Relaxed structures from a DFT study of AlCl3 adsorbed on InP(100)-(2×2), ending in P dimers with one H each

They can include metastable forms and reference structures, such as a clean host or a free molecule. Learned potentials proposed many of the starting structures, and made any amorphous part.

A slab (AlCl3H8In32P40), relaxed in r2SCAN+rVV10 with the first 36 atoms held:
84
Lattice="11.7716 0 0 0 11.7716 0 0 0 35" pbc="T T F"
H 9.888 3.954 5
H 4.827 4.875 5
H 4.002 9.84 5
H 10.713 10.761 5
P 0.841 0.858 5.992
P 7.988 2.084 5.992
P 6.727 6.744 5.992
P 2.102 7.97 5.992
P 9.548 3.659 6.342
P 5.167 5.169 6.342
P 3.662 9.545 6.342
P 11.052 11.055 6.342
In 8.865 0.208 7.516
In 11.735 2.735 7.516
In 6.096 2.969 7.502
In 8.619 5.86 7.502
In 2.979 6.093 7.516
In 5.849 8.621 7.516
In 0.21 8.854 7.502
In 2.733 11.746 7.502
P 4.414 1.472 8.81
P 10.3 7.357 8.81
P 1.472 4.414 8.851
P 7.357 10.3 8.851
P 7.357 4.414 9.139
P 1.472 10.3 9.139
P 10.3 1.472 9.177
P 4.414 7.357 9.177
In 0 0 10.48
In 5.886 0 10.48
In 2.943 2.943 10.48
In 8.829 2.943 10.48
In 0 5.886 10.48
In 5.886 5.886 10.48
In 2.943 8.829 10.48
In 8.829 8.829 10.48
P 1.54 1.417 11.945
P 4.458 4.355 11.944
P 7.428 7.305 11.945
P 7.289 1.524 11.957
P 10.252 4.483 11.951
P 1.402 7.411 11.967
P 10.355 10.229 11.951
P 4.362 10.365 11.951
In 0.029 2.97 13.249
In 5.888 8.828 13.249
In 2.932 5.867 13.274
In 8.82 11.751 13.252
In 2.949 0.002 13.577
In 5.853 2.942 13.571
In 8.86 5.913 13.577
In 11.743 8.823 13.604
P 10.319 1.469 14.606
P 4.432 7.338 14.644
P 1.489 4.395 14.692
P 7.36 10.279 14.655
P 4.378 1.49 15.142
P 7.339 4.45 15.092
P 10.299 7.358 15.201
P 1.47 10.3 15.151
In 8.965 2.844 16.259
In 5.985 11.636 16.299
In 11.722 0.28 16.354
In 2.712 3.003 16.447
In 0.269 5.824 16.392
In 5.82 6.113 16.407
In 3.005 8.559 16.352
In 8.546 8.872 16.396
P 7.996 0.848 17.549
P 11.063 3.669 17.558
P 3.672 5.166 17.579
P 5.146 9.523 17.558
P 9.562 11.047 17.56
P 0.829 2.092 17.932
P 2.112 6.736 17.915
P 6.713 7.975 17.934
H 10.645 3.951 18.879
H 4.017 4.855 18.914
H 4.829 9.906 18.881
H 9.769 10.879 18.951
Cl 4.889 1.472 19.104
Cl 7.32 3.955 19.067
Al 6.989 1.854 19.467
Cl 7.739 1.142 21.291

A slab (AlCl3H8In32P40), relaxed in r2SCAN+rVV10 with the first 36 atoms held:
84
Lattice="11.7716 0 0 0 11.7716 0 0 0 35" pbc="T T F"
H 9.888 3.954 5
H 4.827 4.875 5
H 4.002 9.84 5
H 10.713 10.761 5
P 0.841 0.858 5.992
P 7.988 2.084 5.992
P 6.727 6.744 5.992
P 2.102 7.97 5.992
P 9.548 3.659 6.342
P 5.167 5.169 6.342
P 3.662 9.545 6.342
P 11.052 11.055 6.342
In 8.865 0.208 7.516
In 11.735 2.735 7.516
In 6.096 2.969 7.502
In 8.619 5.86 7.502
In 2.979 6.093 7.516
In 5.849 8.621 7.516
In 0.21 8.854 7.502
In 2.733 11.746 7.502
P 4.414 1.472 8.81
P 10.3 7.357 8.81
P 1.472 4.414 8.851
P 7.357 10.3 8.851
P 7.357 4.414 9.139
P 1.472 10.3 9.139
P 10.3 1.472 9.177
P 4.414 7.357 9.177
In 0 0 10.48
In 5.886 0 10.48
In 2.943 2.943 10.48
In 8.829 2.943 10.48
In 0 5.886 10.48
In 5.886 5.886 10.48
In 2.943 8.829 10.48
In 8.829 8.829 10.48
P 7.287 1.523 11.946
P 10.257 4.474 11.944
P 1.403 7.411 11.945
P 1.541 1.418 11.967
P 4.463 4.345 11.951
P 7.426 7.305 11.957
P 10.353 10.236 11.951
P 4.36 10.371 11.951
In 8.827 0 13.25
In 2.914 5.858 13.249
In 0.011 2.961 13.274
In 5.895 8.849 13.252
In 2.971 0.005 13.604
In 5.854 2.915 13.577
In 8.861 5.886 13.571
In 11.765 8.827 13.577
P 10.282 1.49 14.645
P 4.395 7.359 14.606
P 1.454 4.433 14.692
P 7.355 10.319 14.656
P 7.376 4.378 15.091
P 10.337 7.338 15.142
P 4.416 1.47 15.201
P 1.473 10.299 15.151
In 5.748 5.984 16.258
In 8.73 8.962 16.3
In 11.709 0.269 16.352
In 8.893 2.715 16.408
In 2.674 3.003 16.392
In 0.23 5.824 16.448
In 2.992 8.548 16.355
In 6.169 11.726 16.396
P 6.718 7.978 17.55
P 11.043 3.661 17.58
P 3.651 5.158 17.558
P 5.152 9.55 17.561
P 9.569 11.076 17.558
P 8.002 0.852 17.934
P 0.831 2.091 17.915
P 2.113 6.736 17.932
H 10.699 3.972 18.915
H 4.068 4.876 18.879
H 9.885 10.691 18.881
H 4.945 9.718 18.951
Cl 7.373 4.856 19.059
Cl 9.817 7.325 19.105
Al 7.715 6.955 19.466
Cl 6.963 7.66 21.292

A slab (AlCl3H8In32P40), relaxed in r2SCAN+rVV10 with the first 36 atoms held:
84
Lattice="11.7716 0 0 0 11.7716 0 0 0 35" pbc="T T F"
H 9.888 3.954 5
H 4.827 4.875 5
H 4.002 9.84 5
H 10.713 10.761 5
P 0.841 0.858 5.992
P 7.988 2.084 5.992
P 6.727 6.744 5.992
P 2.102 7.97 5.992
P 9.548 3.659 6.342
P 5.167 5.169 6.342
P 3.662 9.545 6.342
P 11.052 11.055 6.342
In 8.865 0.208 7.516
In 11.735 2.735 7.516
In 6.096 2.969 7.502
In 8.619 5.86 7.502
In 2.979 6.093 7.516
In 5.849 8.621 7.516
In 0.21 8.854 7.502
In 2.733 11.746 7.502
P 4.414 1.472 8.81
P 10.3 7.357 8.81
P 1.472 4.414 8.851
P 7.357 10.3 8.851
P 7.357 4.414 9.139
P 1.472 10.3 9.139
P 10.3 1.472 9.177
P 4.414 7.357 9.177
In 0 0 10.48
In 5.886 0 10.48
In 2.943 2.943 10.48
In 8.829 2.943 10.48
In 0 5.886 10.48
In 5.886 5.886 10.48
In 2.943 8.829 10.48
In 8.829 8.829 10.48
P 7.287 1.523 11.946
P 10.258 4.473 11.944
P 1.404 7.411 11.945
P 1.542 1.418 11.968
P 4.463 4.345 11.951
P 7.426 7.305 11.957
P 10.353 10.235 11.951
P 4.36 10.371 11.951
In 8.827 0 13.249
In 2.914 5.858 13.249
In 0.011 2.961 13.274
In 5.895 8.848 13.251
In 2.972 0.005 13.604
In 5.855 2.915 13.577
In 8.862 5.886 13.571
In 11.766 8.827 13.577
P 10.283 1.489 14.644
P 4.397 7.358 14.607
P 1.454 4.433 14.693
P 7.354 10.32 14.655
P 7.377 4.377 15.091
P 10.337 7.338 15.141
P 4.416 1.47 15.201
P 1.474 10.299 15.151
In 5.751 5.984 16.26
In 8.73 8.963 16.297
In 11.71 0.268 16.352
In 8.895 2.715 16.407
In 2.675 3.004 16.392
In 0.231 5.825 16.449
In 2.994 8.548 16.354
In 6.17 11.727 16.397
P 11.044 3.661 17.58
P 3.652 5.159 17.559
P 6.721 7.978 17.551
P 5.155 9.55 17.562
P 9.57 11.075 17.557
P 8.004 0.852 17.934
P 0.832 2.091 17.915
P 2.114 6.737 17.933
H 10.698 3.97 18.915
H 4.069 4.877 18.88
H 9.886 10.689 18.879
H 4.946 9.718 18.952
Cl 7.398 4.865 19.059
Cl 9.832 7.346 19.101
Al 7.732 6.966 19.466
Cl 6.983 7.667 21.295

A slab (H8In32P40), relaxed in r2SCAN+rVV10 with the first 36 atoms held:
80
Lattice="11.7716 0 0 0 11.7716 0 0 0 31" pbc="T T F"
H 9.888 3.954 5
H 4.827 4.875 5
H 4.002 9.84 5
H 10.713 10.761 5
P 0.841 0.858 5.992
P 7.988 2.084 5.992
P 6.727 6.744 5.992
P 2.102 7.97 5.992
P 9.548 3.659 6.342
P 5.167 5.169 6.342
P 3.662 9.545 6.342
P 11.052 11.055 6.342
In 8.865 0.208 7.516
In 11.735 2.735 7.516
In 6.096 2.969 7.502
In 8.619 5.86 7.502
In 2.979 6.093 7.516
In 5.849 8.621 7.516
In 0.21 8.854 7.502
In 2.733 11.746 7.502
P 4.414 1.472 8.81
P 10.3 7.357 8.81
P 1.472 4.414 8.851
P 7.357 10.3 8.851
P 7.357 4.414 9.139
P 1.472 10.3 9.139
P 10.3 1.472 9.177
P 4.414 7.357 9.177
In 0 0 10.48
In 5.886 0 10.48
In 2.943 2.943 10.48
In 8.829 2.943 10.48
In 0 5.886 10.48
In 5.886 5.886 10.48
In 2.943 8.829 10.48
In 8.829 8.829 10.48
P 4.47 4.342 11.946
P 10.245 4.486 11.946
P 10.356 10.228 11.946
P 4.359 10.372 11.946
P 1.544 1.416 11.957
P 7.286 1.527 11.957
P 7.429 7.302 11.957
P 1.4 7.413 11.957
In 0.008 2.963 13.244
In 2.936 5.865 13.243
In 5.894 8.849 13.244
In 8.821 11.75 13.243
In 2.97 0.006 13.595
In 5.859 2.937 13.595
In 8.856 5.892 13.595
In 11.745 8.822 13.595
P 10.3 1.471 14.609
P 4.415 7.357 14.61
P 1.472 4.415 14.657
P 7.357 10.3 14.658
P 7.357 4.414 15.137
P 1.472 10.3 15.136
P 4.415 1.471 15.186
P 10.3 7.357 15.187
In 11.702 0.253 16.336
In 8.899 2.689 16.337
In 5.816 6.14 16.338
In 3.013 8.574 16.338
In 2.689 3.01 16.376
In 0.255 5.819 16.377
In 8.574 8.895 16.377
In 6.142 11.705 16.378
P 11.049 3.655 17.525
P 3.667 5.172 17.526
P 5.162 9.542 17.526
P 9.553 11.058 17.526
P 7.998 0.853 17.888
P 0.833 2.088 17.887
P 2.111 6.738 17.889
P 6.717 7.976 17.889
H 10.702 3.968 18.861
H 4.012 4.858 18.862
H 4.813 9.856 18.862
H 9.901 10.747 18.862
